Relaxed structures from a DFT study of an adlayer of acac on Ni/Si-terminated NiSi(010) (axes b < a < c)

They can include metastable forms and reference structures, such as a clean host or a free molecule. Learned potentials proposed many of the starting structures, and made any amorphous part.

A slab (C20H28Ni40O8Si40), relaxed in rev-vdW-DF2 with the first 32 atoms held:
136
Lattice="11.2008 0 0 -5.6004 10.3126 0 0 0 27.5" pbc="T T F"
Ni 1.742 0.04 6
Ni 7.342 0.04 6
Si -0.473 0.931 6
Si 5.128 0.931 6
Ni 1.058 2.618 6
Ni 6.659 2.618 6
Si 3.273 3.509 6
Si 8.873 3.509 6
Ni 1.742 5.196 6
Ni 7.343 5.196 6
Si -0.473 6.087 6
Si 5.128 6.087 6
Ni 1.058 7.774 6
Ni 6.659 7.774 6
Si -2.328 8.666 6
Si 3.273 8.666 6
Si 2.328 1.647 7.682
Si 7.928 1.647 7.682
Ni -1.058 2.538 7.682
Ni 4.542 2.538 7.682
Si 0.473 4.225 7.682
Si 6.073 4.225 7.682
Ni -1.742 5.117 7.682
Ni 3.858 5.117 7.682
Si -3.273 6.803 7.682
Si 2.328 6.803 7.682
Ni -1.058 7.695 7.682
Ni 4.542 7.695 7.682
Si 0.473 9.382 7.682
Si 6.073 9.382 7.682
Ni -1.742 10.273 7.682
Ni 3.858 10.273 7.682
Si 3.269 3.487 9.335
Si 5.171 6.097 9.305
Si 3.246 8.723 9.317
Ni 1.746 0.043 9.367
Ni 7.339 0.084 9.375
Si 5.134 0.921 9.354
Si -0.519 0.969 9.38
Ni 1.057 2.611 9.384
Ni 6.658 2.606 9.375
Si 8.874 3.465 9.375
Ni 1.737 5.191 9.357
Ni 7.37 5.183 9.359
Si -0.484 6.111 9.355
Ni 1.045 7.816 9.388
Ni 6.67 7.803 9.382
Si -2.303 8.665 9.369
Ni 3.92 5.083 10.943
Si 2.43 6.812 10.926
Si 2.436 1.611 10.985
Si 0.336 4.214 10.955
Si 6.077 4.195 10.986
Ni -1.784 5.082 11.042
Si -3.195 6.797 10.991
Ni 4.515 7.751 10.96
Si 5.978 9.45 10.976
Ni 9.437 0.009 11.123
Ni 4.564 2.53 11.069
Ni -1.059 7.688 11.092
Si 0.483 9.431 11.1
Ni -1.676 10.229 11.058
Si 7.861 1.656 11.186
Ni -1.148 2.51 11.165
Ni 1.767 5.208 12.269
Ni 1.75 0.034 12.44
Ni 1.099 2.649 12.363
Si 5.185 6.188 12.442
Ni 1.101 7.736 12.415
Ni 6.678 7.856 12.367
Si 5.233 1.038 12.65
Si 3.186 3.53 12.607
Ni 7.263 5.271 12.571
Si 3.134 8.678 12.584
Si -0.334 0.942 12.723
Si -0.341 5.999 12.65
Si -2.408 8.568 12.75
Ni 7.248 0.108 12.8
Ni 6.66 2.82 12.778
Si 8.871 3.654 12.79
O 4.211 0.763 13.985
O 4.833 5.715 14.019
O 4.063 8.658 14.048
C 6.091 5.051 14.239
O 3.515 3.468 14.339
O -1.698 4.081 14.303
O -1.81 8.307 14.329
O 10.332 0.953 14.374
C -0.764 5.229 14.413
H 0.824 3.731 14.496
C 5.898 3.584 14.603
O 7.315 0.315 14.858
C 0.52 4.651 15.025
H 1.353 5.368 14.961
C 4.57 3.397 15.096
H 6.972 6.836 15.054
C 4.184 0.629 15.288
C 3.966 8.605 15.339
H -3.423 10.242 15.271
H 2.359 1.669 15.429
H 6.649 3.3 15.354
C 6.783 5.797 15.358
C -1.32 6.182 15.412
C -1.782 7.449 15.383
C 10.508 0.56 15.611
H 7.722 5.318 15.644
H 3.421 6.559 15.559
H 2.072 7.707 15.586
C 2.775 0.71 15.774
C 6.672 0.475 15.932
C 3.111 7.545 15.938
C 5.258 0.485 16.142
H 0.346 4.411 16.089
C 4.618 9.596 16.089
H 6.099 5.814 16.23
H 0.615 2.115 16.287
H -1.402 5.719 16.405
H -1.092 2.465 16.45
H -3.374 8.393 16.485
C -0.346 1.661 16.561
C 4.288 3.468 16.567
C -2.35 8.025 16.654
H 4.177 4.543 16.807
H 2.675 0.614 16.862
H 3.351 2.975 16.854
H 8.196 1.535 17.008
H 3.131 7.565 17.036
H -1.744 8.866 17.013
H 4.97 0.494 17.194
C 7.486 0.718 17.193
H 5.127 3.082 17.157
H 4.685 9.452 17.167
H -2.383 7.26 17.44
H 2.476 10.139 17.446
H -0.308 1.315 17.602
H 6.856 0.98 18.052

A slab (C20H28Ni40O8Si40), relaxed in rev-vdW-DF2 with the first 32 atoms held:
136
Lattice="11.2008 0 0 -5.6004 10.3126 0 0 0 27.5" pbc="T T F"
Ni 1.742 0.04 6
Ni 7.342 0.04 6
Si -0.473 0.931 6
Si 5.128 0.931 6
Ni 1.058 2.618 6
Ni 6.659 2.618 6
Si 3.273 3.509 6
Si 8.873 3.509 6
Ni 1.742 5.196 6
Ni 7.343 5.196 6
Si -0.473 6.087 6
Si 5.128 6.087 6
Ni 1.058 7.774 6
Ni 6.659 7.774 6
Si -2.328 8.666 6
Si 3.273 8.666 6
Si 2.328 1.647 7.682
Si 7.928 1.647 7.682
Ni -1.058 2.538 7.682
Ni 4.542 2.538 7.682
Si 0.473 4.225 7.682
Si 6.073 4.225 7.682
Ni -1.742 5.117 7.682
Ni 3.858 5.117 7.682
Si -3.273 6.803 7.682
Si 2.328 6.803 7.682
Ni -1.058 7.695 7.682
Ni 4.542 7.695 7.682
Si 0.473 9.382 7.682
Si 6.073 9.382 7.682
Ni -1.742 10.273 7.682
Ni 3.858 10.273 7.682
Ni 6.639 2.62 9.345
Si 3.244 3.479 9.341
Si 8.875 3.481 9.345
Si -0.434 6.09 9.319
Si 5.149 6.127 9.326
Si -2.334 8.66 9.346
Ni 1.755 0.047 9.355
Ni 7.343 0.038 9.369
Si 5.095 0.921 9.361
Si -0.458 0.951 9.368
Ni 1.056 2.639 9.392
Ni 1.748 5.202 9.36
Ni 7.347 5.193 9.356
Ni 1.063 7.797 9.356
Ni 6.657 7.803 9.366
Si 3.299 8.683 9.37
Ni -1.725 5.076 10.941
Ni 3.846 5.133 10.935
Si 7.965 1.649 10.953
Ni 4.495 2.52 11.026
Si 5.983 4.255 10.982
Si -3.251 6.785 11.018
Si 2.361 6.822 11
Ni -1.099 7.657 11.022
Si 0.41 9.403 11.006
Si 6.061 9.396 11.041
Si 2.338 1.591 11.077
Ni -1.051 2.541 11.107
Si 0.461 4.284 11.107
Ni 4.53 7.708 11.095
Ni -1.755 10.224 11.094
Ni 3.921 10.297 11.069
Ni 0.999 7.821 12.433
Ni 1.128 2.677 12.54
Ni 6.616 2.685 12.469
Ni 7.274 5.227 12.491
Ni 7.329 0.153 12.574
Si 5.154 0.942 12.621
Si 3.208 3.608 12.6
Ni 6.714 7.776 12.594
Si 3.112 8.716 12.629
Si 8.731 3.441 12.71
Ni 1.731 5.375 12.652
Si 5.147 6.023 12.665
Si -0.49 6.105 12.669
Si -2.284 8.598 12.718
Ni -3.824 10.241 12.652
Si -0.677 1.259 13.058
O 9.101 1.99 13.852
O 4.113 3.84 14.031
O -2.498 4.637 13.969
O 5.005 10.168 14.031
C 7.888 1.186 14.224
O 3.499 7.992 14.158
C -4.91 9.705 14.244
C 4.241 5.255 14.298
O -1.539 8.621 14.27
O 4.801 1.022 14.368
O 0.237 2.168 14.423
C -1.411 5.539 14.358
H 5.952 7.531 14.383
C 6.848 2.273 14.502
C 2.83 5.762 14.496
H 0.317 4.218 14.6
C 2.544 7.116 14.566
C 1.681 0.353 14.741
H 1.012 8.6 14.888
C 1.283 1.645 15.029
C 5.612 1.827 15.025
C 6.255 8.411 14.999
H 7.285 3.053 15.147
H 2.215 5.125 15.141
C -0.439 4.71 15.212
H -3.031 10.287 15.229
C -1.937 6.528 15.346
H 6.091 5.051 15.443
C 1.45 7.719 15.386
C -1.788 7.864 15.37
H -3.995 8.166 15.471
H 3.363 10.024 15.464
C 8.223 0.511 15.554
C 5.053 5.393 15.585
H 0.657 7.006 15.615
H 2.5 3.259 15.74
H -1.018 3.943 15.75
H 5.46 8.498 15.761
H 5.066 6.434 15.923
H 7.3 0.094 15.979
H 0.071 5.333 15.958
C 1.858 2.459 16.139
H 8.605 1.276 16.258
H -2.201 6.064 16.305
H 1.901 8.067 16.335
C 5.215 2.124 16.431
H 4.582 4.799 16.384
H 4.315 2.743 16.475
H 1.038 2.925 16.705
C -1.75 8.625 16.669
H -0.778 9.139 16.743
H 2.448 1.829 16.812
H -2.53 9.395 16.761
H 4.982 1.17 16.934
H 6.026 2.626 16.971
H -1.842 7.937 17.519

A slab (C20H28Ni40O8Si40), relaxed in rev-vdW-DF2 with the first 32 atoms held:
136
Lattice="11.2008 0 0 -5.6004 10.3126 0 0 0 27.5" pbc="T T F"
Ni 1.742 0.04 6
Ni 7.342 0.04 6
Si -0.473 0.931 6
Si 5.128 0.931 6
Ni 1.058 2.618 6
Ni 6.659 2.618 6
Si 3.273 3.509 6
Si 8.873 3.509 6
Ni 1.742 5.196 6
Ni 7.343 5.196 6
Si -0.473 6.087 6
Si 5.128 6.087 6
Ni 1.058 7.774 6
Ni 6.659 7.774 6
Si -2.328 8.666 6
Si 3.273 8.666 6
Si 2.328 1.647 7.682
Si 7.928 1.647 7.682
Ni -1.058 2.538 7.682
Ni 4.542 2.538 7.682
Si 0.473 4.225 7.682
Si 6.073 4.225 7.682
Ni -1.742 5.117 7.682
Ni 3.858 5.117 7.682
Si -3.273 6.803 7.682
Si 2.328 6.803 7.682
Ni -1.058 7.695 7.682
Ni 4.542 7.695 7.682
Si 0.473 9.382 7.682
Si 6.073 9.382 7.682
Ni -1.742 10.273 7.682
Ni 3.858 10.273 7.682
Si 5.127 0.904 9.336
Ni 6.666 2.617 9.332
Si 3.236 3.513 9.296
Si 8.881 3.498 9.345
Ni 1.745 5.21 9.336
Si 5.14 6.11 9.332
Ni 7.333 0.046 9.421
Ni 1.744 0.061 9.386
Si -0.492 0.947 9.37
Ni 1.044 2.641 9.374
Ni 7.36 5.192 9.362
Si -0.484 6.099 9.363
Ni 1.05 7.769 9.365
Ni 6.658 7.796 9.392
Si -2.312 8.668 9.379
Si 3.273 8.69 9.357
Ni 4.552 2.536 10.906
Si 0.489 4.245 11.043
Si 6.051 4.202 10.979
Ni -1.733 5.097 11.031
Ni 3.901 5.088 10.986
Si -3.235 6.778 11.007
Si 2.366 6.784 11.012
Si 0.391 9.28 10.997
Si 5.992 9.425 10.998
Si 2.328 1.696 11.068
Si 7.954 1.716 11.065
Ni -1.065 2.55 11.078
Ni 4.495 7.718 11.056
Ni -1.78 10.26 11.088
Ni 3.888 10.308 11.126
Ni -1.126 7.645 11.18
Ni 7.331 0.027 12.385
Si 5.342 0.949 12.369
Ni 6.666 7.84 12.415
Ni 1.653 0.11 12.507
Ni 1.06 7.761 12.526
Si 3.268 3.473 12.578
Si 8.822 3.582 12.626
Ni 1.849 5.262 12.561
Ni 7.266 5.251 12.571
Si 5.165 6.141 12.551
Ni 1.07 2.746 12.689
Ni 6.665 2.723 12.712
Si -0.347 5.933 12.71
Si -2.46 8.717 12.741
Si 3.167 8.66 12.686
Si -0.417 1.031 12.782
O 3.953 3.053 14.076
O 4.931 5.634 14.146
O -1.873 3.998 14.179
O 3.823 8.276 14.247
O 10.046 0.876 14.344
C -0.656 4.752 14.315
C 6.227 5.102 14.356
O -1.849 8.677 14.371
C 5.224 2.72 14.454
C 0.471 3.692 14.48
C 6.269 3.655 14.565
O 2.206 5.284 14.566
H 1.851 0.278 14.906
H 4.697 0.666 14.927
H 0.079 2.873 15.093
C 1.662 4.255 15.065
H 7.118 6.93 15.09
H -4.49 8.998 15.064
H 7.125 3.318 15.155
C 5.253 1.509 15.357
C 6.961 5.893 15.415
C 9.573 0.698 15.546
H 6.281 1.165 15.542
H -1.537 6.388 15.462
C 3.681 8.5 15.526
C -2.373 9.078 15.529
C -3.748 9.667 15.53
C -0.774 5.61 15.572
H 7.925 5.437 15.653
H 9.14 2.78 15.843
H 0.173 6.132 15.758
O 0.539 8.504 15.858
H 4.078 6.46 15.986
C 3.665 9.771 16.096
H 4.772 1.765 16.319
H 2.171 2.599 16.341
C 2.219 3.699 16.348
H 6.34 5.905 16.332
H 2.443 7.017 16.331
C 9.419 1.9 16.434
H -1.021 4.982 16.449
C 3.507 7.303 16.39
H 3.255 4.027 16.499
H -4.072 9.925 16.548
C -1.641 9.01 16.689
C -0.223 8.728 16.807
H -0.822 2.132 16.929
H 8.678 1.703 17.219
H 1.598 4.055 17.19
H 3.401 9.791 17.154
H 3.77 7.518 17.434
H -2.161 9.306 17.601
C 0.346 8.798 18.222
H 1.214 8.131 18.304
H 0.691 9.828 18.417
H -0.397 8.543 18.99

A slab (C25H35Ni40O10Si40), relaxed in rev-vdW-DF2 with the first 32 atoms held:
150
Lattice="11.2008 0 0 -5.6004 10.3126 0 0 0 27.5" pbc="T T F"
Ni 1.742 0.04 6
Ni 7.342 0.04 6
Si -0.473 0.931 6
Si 5.128 0.931 6
Ni 1.058 2.618 6
Ni 6.659 2.618 6
Si 3.273 3.509 6
Si 8.873 3.509 6
Ni 1.742 5.196 6
Ni 7.343 5.196 6
Si -0.473 6.087 6
Si 5.128 6.087 6
Ni 1.058 7.774 6
Ni 6.659 7.774 6
Si -2.328 8.666 6
Si 3.273 8.666 6
Si 2.328 1.647 7.682
Si 7.928 1.647 7.682
Ni -1.058 2.538 7.682
Ni 4.542 2.538 7.682
Si 0.473 4.225 7.682
Si 6.073 4.225 7.682
Ni -1.742 5.117 7.682
Ni 3.858 5.117 7.682
Si -3.273 6.803 7.682
Si 2.328 6.803 7.682
Ni -1.058 7.695 7.682
Ni 4.542 7.695 7.682
Si 0.473 9.382 7.682
Si 6.073 9.382 7.682
Ni -1.742 10.273 7.682
Ni 3.858 10.273 7.682
Si -0.447 0.953 9.325
Si 5.149 0.955 9.319
Ni 1.056 2.639 9.348
Ni 6.647 7.768 9.34
Si -2.345 8.643 9.349
Si 3.257 8.635 9.328
Ni 1.742 0.045 9.376
Ni 7.354 0.053 9.364
Ni 6.661 2.635 9.355
Si 3.3 3.517 9.37
Si 8.871 3.545 9.372
Ni 1.738 5.186 9.36
Ni 7.348 5.219 9.407
Si -0.519 6.099 9.388
Si 5.137 6.058 9.354
Ni 1.044 7.773 9.371
Si 2.434 6.757 10.95
Ni 3.887 10.236 10.913
Si 7.977 1.65 11.029
Si 2.39 1.693 10.985
Si 0.385 4.23 10.983
Si 6.055 4.184 11.029
Ni 4.558 7.626 11.03
Si 6.014 9.321 10.997
Si 0.423 9.41 10.987
Ni -1.733 10.274 10.956
Ni 4.539 2.5 11.106
Ni -1.119 2.554 11.067
Ni 3.936 5.053 11.089
Si -3.284 6.88 11.105
Ni -1.117 7.708 11.093
Ni -1.747 5.146 11.157
Ni 1.113 7.803 12.35
Ni 1.65 0.154 12.377
Ni 1.777 5.186 12.387
Ni 7.462 0.056 12.521
Ni 1.044 2.661 12.47
Ni 7.283 5.256 12.502
Si 5.289 0.83 12.595
Si -0.472 0.95 12.579
Ni 6.696 2.628 12.557
Si 3.227 8.592 12.613
Si -0.293 6.103 12.66
Si 5.197 6.128 12.733
Ni 6.659 7.889 12.706
Si -2.433 8.848 12.678
Si 3.188 3.417 12.761
Si 8.79 3.553 12.791
H 0.317 3.734 13.855
O 9.904 0.854 14.039
H 0.212 8.36 14.024
O 4.773 0.354 14.118
O 4.216 6.034 14.127
C 8.729 0.068 14.235
H 5.792 4.124 14.178
H 6.151 2.34 14.303
O 3.402 3.058 14.432
O -0.579 5.992 14.353
C 3.604 8.922 14.429
C -1.591 9.497 14.406
O 9.07 3.537 14.49
O 5.974 8.46 14.517
C -0.741 8.31 14.603
C 5.767 3.253 14.848
H 0.641 2.232 14.882
C 0.263 3.265 14.865
C -1.108 7.054 15.017
H 2.866 8.385 15.048
C 4.946 8.852 15.091
H 2.427 0.426 15.169
H 2.054 5.986 15.217
H 7.761 1.684 15.293
C 4.398 2.955 15.325
C 7.918 0.608 15.394
C -1.135 3.351 15.37
H 6.943 0.103 15.456
H 0.948 3.842 15.496
C 4.131 6 15.477
C -2.618 9.836 15.463
H 6.267 6.111 15.566
H -3.333 9.022 15.6
H 6.494 3.414 15.653
H -2.788 5.967 15.798
C 2.855 5.973 15.966
C -1.996 6.653 16.137
C 5.418 5.989 16.248
H 8.45 0.45 16.349
H -2.103 10.045 16.416
H 10.691 0.148 16.465
C 5.074 9.356 16.502
C 4.23 2.616 16.644
C -1.306 3.252 16.726
H -2.424 7.511 16.663
H 5.556 5.052 16.801
H -1.368 6.086 16.847
O 1.909 2.111 16.932
H 5.45 6.798 16.987
H 6.014 9.021 16.956
H 4.213 9.056 17.117
H 5.163 2.623 17.213
O 7.601 3.76 17.189
H -0.369 3.074 17.26
C 2.364 5.874 17.334
C 3.044 2.256 17.401
O 1.143 5.812 17.531
C 8.733 3.416 17.568
H 4.054 5.036 18.417
C 3.311 5.841 18.518
H 3.871 6.786 18.602
C 3.28 1.993 18.882
H 3.662 0.965 19.004
C 8.988 3.19 19.049
H 9.454 2.207 19.22
H 4.029 2.67 19.318
H 2.33 2.075 19.425
H -1.502 3.946 19.421
H 2.723 5.691 19.43
H 8.048 3.263 19.607

A slab (C25H35Ni40O10Si40), relaxed in rev-vdW-DF2 with the first 32 atoms held:
150
Lattice="11.2008 0 0 -5.6004 10.3126 0 0 0 27.5" pbc="T T F"
Ni 1.742 0.04 6
Ni 7.342 0.04 6
Si -0.473 0.931 6
Si 5.128 0.931 6
Ni 1.058 2.618 6
Ni 6.659 2.618 6
Si 3.273 3.509 6
Si 8.873 3.509 6
Ni 1.742 5.196 6
Ni 7.343 5.196 6
Si -0.473 6.087 6
Si 5.128 6.087 6
Ni 1.058 7.774 6
Ni 6.659 7.774 6
Si -2.328 8.666 6
Si 3.273 8.666 6
Si 2.328 1.647 7.682
Si 7.928 1.647 7.682
Ni -1.058 2.538 7.682
Ni 4.542 2.538 7.682
Si 0.473 4.225 7.682
Si 6.073 4.225 7.682
Ni -1.742 5.117 7.682
Ni 3.858 5.117 7.682
Si -3.273 6.803 7.682
Si 2.328 6.803 7.682
Ni -1.058 7.695 7.682
Ni 4.542 7.695 7.682
Si 0.473 9.382 7.682
Si 6.073 9.382 7.682
Ni -1.742 10.273 7.682
Ni 3.858 10.273 7.682
Ni 1.75 0.034 9.327
Si 3.261 3.485 9.328
Si 8.808 3.499 9.312
Si 5.154 6.109 9.339
Si -0.469 6.151 9.334
Ni 7.349 0.064 9.362
Si 5.107 0.901 9.381
Si 10.706 0.89 9.368
Ni 1.06 2.589 9.395
Ni 6.633 2.601 9.357
Ni 1.753 5.205 9.357
Ni 7.331 5.205 9.414
Ni 1.065 7.822 9.383
Ni 6.659 7.808 9.366
Si -2.293 8.702 9.373
Si 3.293 8.699 9.366
Ni -1.126 2.514 10.942
Si 0.339 4.239 10.887
Si 2.354 1.506 11.035
Ni 4.527 2.491 11.029
Ni 3.905 5.089 10.974
Ni -1.747 5.155 10.991
Si 2.43 6.817 10.967
Si -3.23 6.869 11.001
Si 6.071 9.424 11.044
Si 7.892 1.611 11.125
Si 6.066 4.114 11.08
Ni -1.09 7.744 11.101
Ni 4.535 7.7 11.077
Si 0.503 9.457 11.072
Ni 3.856 10.249 11.151
Ni -1.679 10.251 11.213
Ni 1.036 2.698 12.329
Ni 1.678 5.225 12.334
Ni 7.354 5.267 12.434
Ni 1.06 7.764 12.391
Si 3.097 3.531 12.479
Ni 6.639 7.803 12.49
Si -0.451 1.064 12.607
Si 8.895 3.624 12.584
Si -0.396 6.075 12.593
Si 5.233 6.058 12.623
Ni 1.646 0.117 12.736
Si 5.199 1.094 12.749
Si -2.479 8.643 12.739
Si 3.123 8.614 12.694
Ni 7.277 0.103 12.786
Ni 6.859 2.709 12.797
H -0.209 3.431 13.584
H 5.553 9.135 13.687
H 5.136 3.579 13.79
H 0.037 9.065 13.765
O 10.037 1.185 14.245
O 4.452 5.855 14.166
O 4.385 1.208 14.336
C -1.135 3.53 14.329
C 4.139 3.546 14.259
O -0.783 5.835 14.319
O -2.202 8.217 14.404
O 3.38 8.192 14.371
C 3.643 4.859 14.521
O 1.726 0.061 14.802
O 6.888 2.767 14.849
C 5.552 8.896 14.762
C 3.864 2.298 14.861
C -0.034 8.916 14.851
O 1.845 10.265 14.911
C 9.87 2.253 14.96
C -0.977 4.766 15.034
H 2.024 6.154 15.062
H 1.683 4.4 15.226
C 4.378 8.349 15.216
C -1.247 8.458 15.29
C 2.445 5.181 15.353
H 7.099 5.292 15.377
C -4.675 9.649 15.464
C 1.024 9.551 15.551
H 1.977 2.115 15.858
C 6.65 3.308 15.987
C 3.052 2.155 16.099
C 6.84 4.67 16.246
H 8.913 1.076 16.401
C 9.502 2.001 16.376
H 2.715 5.217 16.428
H 5.771 1.454 16.519
C -0.818 4.963 16.507
H 3.31 1.213 16.593
H 3.184 7.324 16.648
C 4.111 7.901 16.614
H -0.21 5.86 16.674
H -2.557 7.584 16.736
C -1.671 8.233 16.701
H 8.935 2.832 16.807
H 3.239 3 16.776
H -0.779 1.859 16.974
C 6.156 2.332 17.043
H -0.331 4.103 16.984
H -1.798 5.116 16.99
H 4.955 7.304 16.989
C 1.189 9.417 17.047
C -4.65 9.727 16.968
H -1.951 9.197 17.158
H 1.757 0.073 17.304
H -0.872 7.807 17.317
H 1.282 8.358 17.33
H 3.997 8.764 17.288
H 5.598 10.134 17.339
H -4.526 8.729 17.407
H 2.082 9.955 17.379
C 6.775 5.378 17.483
O 6.966 6.623 17.517
H 0.318 9.82 17.582
H 6.974 2.002 17.701
H 5.371 2.752 17.682
C 6.517 4.719 18.835
H 5.454 4.45 18.949
H 7.104 3.805 18.996
H 6.766 5.454 19.609

A slab (C25H35Ni40O10Si40), relaxed in rev-vdW-DF2 with the first 32 atoms held:
150
Lattice="11.2008 0 0 -5.6004 10.3126 0 0 0 27.5" pbc="T T F"
Ni 1.742 0.04 6
Ni 7.342 0.04 6
Si -0.473 0.931 6
Si 5.128 0.931 6
Ni 1.058 2.618 6
Ni 6.659 2.618 6
Si 3.273 3.509 6
Si 8.873 3.509 6
Ni 1.742 5.196 6
Ni 7.343 5.196 6
Si -0.473 6.087 6
Si 5.128 6.087 6
Ni 1.058 7.774 6
Ni 6.659 7.774 6
Si -2.328 8.666 6
Si 3.273 8.666 6
Si 2.328 1.647 7.682
Si 7.928 1.647 7.682
Ni -1.058 2.538 7.682
Ni 4.542 2.538 7.682
Si 0.473 4.225 7.682
Si 6.073 4.225 7.682
Ni -1.742 5.117 7.682
Ni 3.858 5.117 7.682
Si -3.273 6.803 7.682
Si 2.328 6.803 7.682
Ni -1.058 7.695 7.682
Ni 4.542 7.695 7.682
Si 0.473 9.382 7.682
Si 6.073 9.382 7.682
Ni -1.742 10.273 7.682
Ni 3.858 10.273 7.682
Si -0.466 0.958 9.34
Si 5.127 0.952 9.34
Ni 1.058 2.63 9.35
Ni 6.649 7.781 9.348
Si -2.361 8.68 9.326
Si 3.275 8.652 9.334
Ni 1.738 0.059 9.399
Ni 7.349 0.052 9.354
Ni 6.655 2.626 9.369
Si 3.305 3.508 9.374
Si 8.862 3.525 9.364
Ni 1.747 5.179 9.368
Ni 7.341 5.212 9.406
Si -0.49 6.082 9.355
Si 5.134 6.07 9.357
Ni 1.059 7.782 9.377
Si 2.465 6.766 10.935
Si 7.958 1.629 11.043
Si 2.371 1.68 11.008
Si 0.373 4.217 10.967
Si 6.044 4.18 11.029
Ni 4.575 7.643 11.044
Ni -1.089 7.717 10.971
Si 6.02 9.347 11.028
Si 0.447 9.428 11.001
Ni 3.874 10.243 10.958
Ni -1.712 10.294 11.044
Ni -1.129 2.548 11.077
Ni 4.529 2.501 11.13
Ni -1.762 5.127 11.105
Ni 3.922 5.058 11.105
Si -3.279 6.859 11.08
Ni 1.158 7.817 12.336
Ni 1.721 5.23 12.389
Ni 1.689 0.129 12.451
Ni 1.038 2.676 12.465
Ni 7.267 5.258 12.496
Si -0.343 6.184 12.542
Ni 7.43 0.06 12.604
Si -0.449 0.966 12.592
Ni 6.693 2.639 12.556
Si -2.428 8.746 12.571
Si 5.285 0.858 12.658
Si 3.161 3.469 12.722
Si 5.179 6.127 12.745
Ni 6.664 7.863 12.706
Si 3.261 8.633 12.651
Si 8.778 3.567 12.784
H -0.294 8.528 13.608
H 0.334 4.094 13.946
O 9.914 0.948 14.048
O 4.21 6.078 14.158
O -1.078 6.223 14.172
C 8.775 0.125 14.284
C -1.217 8.568 14.274
O 4.778 0.55 14.366
H 6.057 2.577 14.401
O 3.367 3.121 14.388
O 9.047 3.61 14.502
H 5.792 4.333 14.466
O 6.085 8.507 14.539
C 3.706 8.996 14.453
H 0.572 2.453 14.696
C -1.522 7.261 14.805
C 0.241 3.497 14.874
H 1.914 6.297 14.894
C 5.667 3.41 15.047
C -1.131 9.787 15.022
H 2.991 8.447 15.086
C 5.058 8.933 15.1
H 7.648 1.675 15.297
C 4.258 3.107 15.376
C -1.152 3.556 15.382
C 8.005 0.657 15.477
C 3.92 6.127 15.463
H 0.959 3.917 15.587
H 7.147 0.003 15.69
C 2.583 6.234 15.762
H 6.324 3.458 15.92
H -2.884 6.015 15.862
H 6.019 6.216 15.882
C -2.384 6.988 15.976
H -3.12 7.79 16.119
H 10.967 0.265 16.402
H 8.646 0.692 16.377
O 1.863 1.59 16.429
C 5.073 6.122 16.425
C 5.216 9.486 16.488
C -1.179 9.862 16.504
C 3.891 2.814 16.67
C -1.325 3.548 16.747
H 4.875 0.486 16.845
H -2.227 9.845 16.85
H -1.738 6.917 16.87
H -0.658 8.995 16.939
H 5.112 5.194 17.009
C 1.914 6.437 17.028
O 0.719 6.794 17.036
H 6.115 9.074 16.965
C 2.659 2.217 17.144
H 4.994 6.946 17.144
H 4.326 9.307 17.108
O 7.613 4.165 17.205
H -0.392 3.391 17.295
H 4.669 2.983 17.419
C 8.716 3.736 17.582
H 3.268 5.342 18.346
C 2.627 6.235 18.351
C 2.377 2.337 18.636
H 3.272 7.101 18.573
H 1.743 3.224 18.803
H 1.819 1.457 18.982
C 8.935 3.439 19.06
H 1.874 6.159 19.145
H 9.389 2.447 19.204
H 3.29 2.468 19.234
H -1.569 4.179 19.488
H 7.98 3.498 19.595
